Relaxed structures: HfGe2 on Ge(111)

The contact is strained to fit the semiconductor's face, in one or more orientations, and the learned potential PET-MAD chose the terminations. DFT then relaxed each cell, with the semiconductor's middle held.

A periodic cell with two interfaces (192 Ge and 32 Hf atoms), relaxed in r2SCAN:
224
Lattice="-8.0266 0 0 4.0133 -13.9025 0 1.3505 -0.2376 41.935" pbc="T T T"
Ge 0 -13.902 1.229
Ge 4.013 -13.902 1.229
Ge -2.007 -10.427 1.229
Ge 2.007 -10.427 1.229
Ge -4.013 -6.951 1.229
Ge 0 -6.951 1.229
Ge -6.02 -3.476 1.229
Ge -2.007 -3.476 1.229
Ge -2.007 -12.744 2.048
Ge 2.007 -12.744 2.048
Ge -4.013 -9.268 2.048
Ge 0 -9.268 2.048
Ge -6.02 -5.793 2.048
Ge -2.007 -5.793 2.048
Ge -4.013 -2.317 2.048
Ge 0 -2.317 2.048
Ge -2.007 -12.744 4.506
Ge 2.007 -12.744 4.506
Ge -4.013 -9.268 4.506
Ge 0 -9.268 4.506
Ge -6.02 -5.793 4.506
Ge -2.007 -5.793 4.506
Ge -4.013 -2.317 4.506
Ge 0 -2.317 4.506
Ge -4.013 -11.585 5.325
Ge 0 -11.585 5.325
Ge -2.007 -8.11 5.325
Ge 2.007 -8.11 5.325
Ge -4.013 -4.634 5.325
Ge 0 -4.634 5.325
Ge -6.02 -1.159 5.325
Ge -2.007 -1.159 5.325
Ge -4.016 -11.6 7.757
Ge 0.026 -11.576 7.78
Ge -2.014 -8.098 7.776
Ge 1.995 -8.11 7.79
Ge -4.042 -4.633 7.803
Ge -0.005 -4.641 7.823
Ge -6.006 -1.167 7.804
Ge -1.999 -1.158 7.803
Ge -2.014 -10.432 8.517
Ge 0.019 -13.887 8.625
Ge 4.03 -13.908 8.602
Ge 2.04 -10.427 8.601
Ge -0.017 -6.957 8.648
Ge -4.028 -6.947 8.606
Ge -2.034 -3.473 8.643
Ge -6.033 -3.471 8.678
Ge -2.015 -10.402 10.933
Ge 3.998 -13.955 11.065
Ge 0.028 -13.845 11.116
Ge 2.013 -10.408 11.053
Ge 0.002 -7.011 11.127
Ge -4.057 -6.946 11.059
Ge -6.057 -3.568 11.177
Ge -2.004 -3.509 11.161
Ge -2.038 -12.696 11.81
Ge -0.042 -9.356 11.934
Ge -3.969 -9.256 11.881
Ge 2.103 -12.709 12.006
Ge -4.064 -2.267 11.99
Ge -2.094 -5.826 12.057
Ge -0.011 -2.336 12.078
Ge 1.987 -5.879 12.166
Ge -2.957 -8.929 14.2
Ge -4.074 -5.54 14.24
Hf -2.075 -3.361 14.244
Ge -1.945 -12.339 14.258
Ge 2.411 -11.275 14.324
Ge 0.593 -4.505 14.323
Ge -4.98 -2.027 14.315
Ge -0.564 -0.994 14.284
Hf 0.823 -13.615 14.399
Ge 1.566 -7.88 14.387
Hf -1.159 -6.747 14.515
Hf -0.174 -10.075 14.56
Ge 2.949 -13.106 16.142
Ge -0.03 -2.735 16.132
Hf -6.44 -0.461 16.136
Hf -3.396 -10.886 16.172
Hf -4.348 -7.421 16.25
Ge 0.994 -6.202 16.216
Ge -2.442 -5.151 16.246
Hf -5.365 -3.959 16.235
Ge -3.291 -1.722 16.198
Ge -0.347 -12.126 16.291
Ge 1.983 -9.624 16.278
Ge -1.468 -8.638 16.363
Hf 0.857 -13.683 18.15
Ge -2.159 -12.447 18.079
Ge 2.487 -11.422 18.114
Ge -4.147 -5.492 18.143
Ge 0.511 -4.437 18.115
Ge -5.135 -1.996 18.072
Ge -0.509 -0.982 18.06
Hf -0.158 -10.174 18.19
Ge -3.177 -8.986 18.153
Ge 1.495 -7.919 18.165
Hf -1.159 -6.671 18.174
Hf -2.136 -3.241 18.151
Ge 2.977 -13.182 20.002
Ge -0.419 -12.149 20.029
Hf -3.406 -10.922 20.011
Ge 1.968 -9.68 20.028
Ge -1.429 -8.632 20.05
Hf -4.403 -7.425 20.038
Ge 0.965 -6.182 20.032
Hf -5.411 -3.941 20.019
Ge -0.03 -2.727 19.999
Ge -3.423 -1.712 20.029
Hf -6.412 -0.483 19.99
Ge -2.428 -5.157 20.055
Hf 0.844 -13.677 21.929
Ge -2.138 -12.462 21.892
Ge 2.496 -11.434 21.914
Hf -0.163 -10.19 21.912
Ge -3.136 -8.98 21.902
Ge 1.493 -7.935 21.922
Hf -1.161 -6.693 21.942
Ge -4.148 -5.466 21.925
Ge 0.484 -4.436 21.949
Ge -5.155 -2.006 21.918
Ge -0.524 -0.992 21.945
Hf -2.168 -3.234 21.959
Ge 2.95 -13.182 23.826
Ge -0.42 -12.125 23.8
Hf -3.407 -10.947 23.771
Ge 1.965 -9.696 23.781
Ge -1.384 -8.631 23.797
Hf -4.41 -7.439 23.765
Ge 0.974 -6.197 23.842
Hf -5.425 -3.934 23.804
Hf -6.446 -0.479 23.792
Ge -2.41 -5.173 23.877
Ge -0.048 -2.735 23.885
Ge -3.447 -1.719 23.872
Ge -3.1 -8.977 25.579
Hf 0.791 -13.658 25.703
Ge -2.125 -12.474 25.688
Ge 2.463 -11.42 25.716
Hf -0.219 -10.201 25.698
Ge 1.479 -8.001 25.679
Ge -4.234 -5.486 25.68
Ge -5.289 -1.99 25.748
Hf -1.163 -6.737 25.778
Ge 0.511 -4.506 25.804
Hf -2.143 -3.25 25.804
Ge -0.529 -0.976 25.808
Hf -3.405 -10.884 27.41
Hf -4.393 -7.555 27.393
Ge 2.854 -13.116 27.617
Ge 1.901 -9.76 27.556
Ge 1.055 -6.326 27.624
Hf -5.406 -3.978 27.566
Ge -3.603 -1.678 27.633
Ge -0.495 -12.087 27.7
Ge -1.621 -8.7 27.748
Ge -2.598 -5.277 27.669
Ge -0.006 -2.719 27.657
Hf -6.518 -0.35 27.699
Ge 1.355 -11.75 29.792
Ge -0.627 -1.368 29.847
Ge -2.577 -11.782 29.897
Ge 1.244 -4.918 29.926
Ge -4.609 -1.451 29.931
Ge -4.635 -8.273 30.009
Ge -0.687 -8.37 30.079
Ge -2.644 -4.934 30.118
Ge 1.393 -14.06 30.764
Ge 3.353 -10.618 30.819
Ge -4.708 -3.774 30.807
Ge -6.672 -0.197 30.78
Ge -0.616 -10.677 30.899
Ge 1.35 -7.213 30.895
Ge -0.65 -3.659 30.856
Ge -2.654 -7.23 31.003
Ge -0.643 -10.672 33.344
Ge 3.368 -10.662 33.294
Ge 1.319 -7.192 33.343
Ge -4.689 -3.733 33.305
Ge -0.675 -3.713 33.325
Ge -6.641 -0.243 33.295
Ge -2.644 -0.247 33.261
Ge -2.654 -7.188 33.42
Ge -0.622 -12.987 34.135
Ge 3.366 -12.979 34.114
Ge 1.34 -2.559 34.128
Ge -2.677 -2.55 34.128
Ge -2.659 -9.522 34.161
Ge 1.362 -9.509 34.151
Ge -4.692 -6.043 34.155
Ge -0.654 -6.018 34.178
Ge -0.656 -12.981 36.61
Ge 3.357 -12.981 36.61
Ge -2.663 -9.506 36.61
Ge 1.351 -9.506 36.61
Ge -4.669 -6.03 36.61
Ge -0.656 -6.03 36.61
Ge -2.663 -2.555 36.61
Ge 1.351 -2.555 36.61
Ge -2.663 -11.823 37.429
Ge 1.351 -11.823 37.429
Ge -0.656 -8.347 37.429
Ge 3.357 -8.347 37.429
Ge -2.663 -4.872 37.429
Ge 1.351 -4.872 37.429
Ge -4.669 -1.396 37.429
Ge -0.656 -1.396 37.429
Ge -2.663 -11.823 39.887
Ge 1.351 -11.823 39.887
Ge -0.656 -8.347 39.887
Ge 3.357 -8.347 39.887
Ge -2.663 -4.872 39.887
Ge 1.351 -4.872 39.887
Ge -4.669 -1.396 39.887
Ge -0.656 -1.396 39.887
Ge -0.656 -10.664 40.706
Ge 3.357 -10.664 40.706
Ge -2.663 -7.189 40.706
Ge 1.351 -7.189 40.706
Ge -4.669 -3.713 40.706
Ge -0.656 -3.713 40.706
Ge -6.676 -0.238 40.706
Ge -2.663 -0.238 40.706

A periodic cell with two interfaces (144 Ge and 24 Hf atoms), relaxed in r2SCAN:
168
Lattice="-8.0266 0 0 2.0067 -10.4269 0 2.7726 -0.4939 41.9895" pbc="T T T"
Ge -2.007 -10.427 1.229
Ge 2.007 -10.427 1.229
Ge -4.013 -6.951 1.229
Ge 0 -6.951 1.229
Ge -6.02 -3.476 1.229
Ge -2.007 -3.476 1.229
Ge -4.013 -9.268 2.048
Ge 0 -9.268 2.048
Ge -6.02 -5.793 2.048
Ge -2.007 -5.793 2.048
Ge -4.013 -2.317 2.048
Ge 0 -2.317 2.048
Ge -4.013 -9.268 4.506
Ge 0 -9.268 4.506
Ge -6.02 -5.793 4.506
Ge -2.007 -5.793 4.506
Ge -4.013 -2.317 4.506
Ge 0 -2.317 4.506
Ge -6.02 -8.11 5.325
Ge -2.007 -8.11 5.325
Ge -4.013 -4.634 5.325
Ge 0 -4.634 5.325
Ge -6.02 -1.158 5.325
Ge -2.007 -1.158 5.325
Ge -2.019 -8.111 7.775
Ge 2.031 -8.104 7.785
Ge -4.021 -4.642 7.823
Ge -0.029 -4.629 7.798
Ge -6.024 -1.169 7.789
Ge -2.002 -1.162 7.786
Ge 0.001 -6.958 8.549
Ge -2.01 -10.435 8.566
Ge 2.017 -10.425 8.601
Ge -4.001 -6.953 8.659
Ge -6.05 -3.48 8.653
Ge -2.026 -3.461 8.66
Ge -2.072 -10.453 11.004
Ge -0.044 -6.94 10.973
Ge 1.988 -10.345 11.071
Ge -3.994 -6.93 11.148
Ge -6.029 -3.523 11.179
Ge -2.024 -3.5 11.154
Ge -0.089 -9.251 11.802
Ge -3.975 -9.267 12.005
Ge -6.119 -5.862 12.035
Ge -4.035 -2.302 12.027
Ge -0.043 -2.231 11.966
Ge -1.949 -5.792 12.067
Ge 0.436 -9.033 14.192
Ge -0.445 -5.643 14.247
Hf -6.285 -3.448 14.296
Ge -0.97 -2.173 14.309
Ge -4.529 -1.161 14.282
Ge -3.148 -7.979 14.357
Ge -3.727 -4.676 14.361
Hf -4.99 -10.202 14.463
Hf -5.676 -6.825 14.589
Ge -4.155 -2.86 16.14
Hf -2.301 -0.621 16.131
Ge -2.804 -9.76 16.167
Hf -0.921 -7.58 16.206
Ge 0.639 -1.788 16.238
Ge -3.481 -6.315 16.282
Ge 1.202 -5.214 16.297
Hf -1.625 -4.127 16.255
Ge 1.89 -8.741 16.375
Ge 0.173 -9.181 18.128
Ge -0.475 -5.692 18.148
Ge -1.122 -2.18 18.092
Ge -4.456 -1.13 18.081
Hf 3.08 -10.284 18.201
Ge -3.12 -8.09 18.156
Hf 2.386 -6.79 18.205
Ge -3.794 -4.581 18.157
Hf 1.728 -3.329 18.191
Ge -2.798 -9.812 20.043
Hf -0.956 -7.606 20.033
Ge -3.472 -6.321 20.048
Hf -1.626 -4.116 20.018
Ge -4.138 -2.831 20.027
Hf -2.296 -0.651 20.02
Ge 1.879 -8.723 20.076
Ge 1.221 -5.235 20.078
Ge 0.553 -1.762 20.062
Ge 0.206 -9.16 21.942
Ge -0.461 -5.688 21.926
Ge -1.118 -2.2 21.928
Hf 3.055 -10.272 21.984
Ge -3.129 -8.091 21.977
Hf 2.385 -6.807 21.985
Ge -3.795 -4.602 21.956
Hf 1.715 -3.317 21.97
Ge -4.47 -1.111 21.961
Hf -0.971 -7.595 23.813
Ge -3.474 -6.342 23.847
Hf -1.628 -4.135 23.798
Ge -4.148 -2.834 23.847
Hf -2.323 -0.639 23.801
Ge -2.812 -9.792 23.922
Ge 1.882 -8.742 23.911
Ge 1.235 -5.231 23.854
Ge 0.587 -1.741 23.874
Ge -1.132 -2.183 25.625
Hf 2.383 -6.796 25.745
Ge -0.444 -5.709 25.706
Ge -3.787 -4.607 25.719
Ge 0.119 -9.134 25.762
Hf 1.679 -3.343 25.792
Ge -4.465 -1.163 25.831
Hf 3.059 -10.301 25.869
Ge -3.115 -8.062 25.86
Hf -1.595 -4.095 27.412
Hf -2.278 -0.72 27.533
Ge -3.543 -6.247 27.64
Ge -4.124 -2.941 27.64
Ge -2.74 -9.764 27.714
Ge 1.728 -8.748 27.69
Hf -0.987 -7.478 27.702
Ge 1.207 -5.278 27.751
Ge 0.323 -1.887 27.804
Ge 2.717 -5.131 29.927
Ge 0.808 -8.692 30.033
Ge -3.228 -8.622 29.968
Ge -1.139 -5.065 29.959
Ge -3.285 -1.655 29.99
Ge 0.852 -1.673 30.194
Ge -1.233 -7.403 30.816
Ge 2.789 -7.423 30.84
Ge -3.264 -3.991 30.844
Ge -1.223 -0.577 30.927
Ge 0.81 -3.984 31.021
Ge -5.19 -0.471 30.989
Ge 2.792 -7.461 33.332
Ge -1.211 -7.442 33.34
Ge -3.258 -3.97 33.333
Ge 0.765 -3.964 33.444
Ge -5.252 -0.488 33.426
Ge -1.251 -0.497 33.394
Ge -1.238 -9.753 34.201
Ge 2.768 -9.76 34.205
Ge -3.24 -6.28 34.167
Ge 0.795 -6.293 34.193
Ge -5.241 -2.813 34.215
Ge -1.265 -2.818 34.206
Ge -1.241 -9.762 36.665
Ge 2.773 -9.762 36.665
Ge -3.247 -6.287 36.665
Ge 0.766 -6.287 36.665
Ge -1.241 -2.811 36.665
Ge 2.773 -2.811 36.665
Ge -3.247 -8.604 37.484
Ge 0.766 -8.604 37.484
Ge -1.241 -5.128 37.484
Ge 2.773 -5.128 37.484
Ge -3.247 -1.652 37.484
Ge 0.766 -1.652 37.484
Ge -3.247 -8.604 39.942
Ge 0.766 -8.604 39.942
Ge -1.241 -5.128 39.942
Ge 2.773 -5.128 39.942
Ge -3.247 -1.652 39.942
Ge 0.766 -1.652 39.942
Ge -1.241 -7.445 40.761
Ge 2.773 -7.445 40.761
Ge -3.247 -3.97 40.761
Ge 0.766 -3.97 40.761
Ge -5.254 -0.494 40.761
Ge -1.241 -0.494 40.761
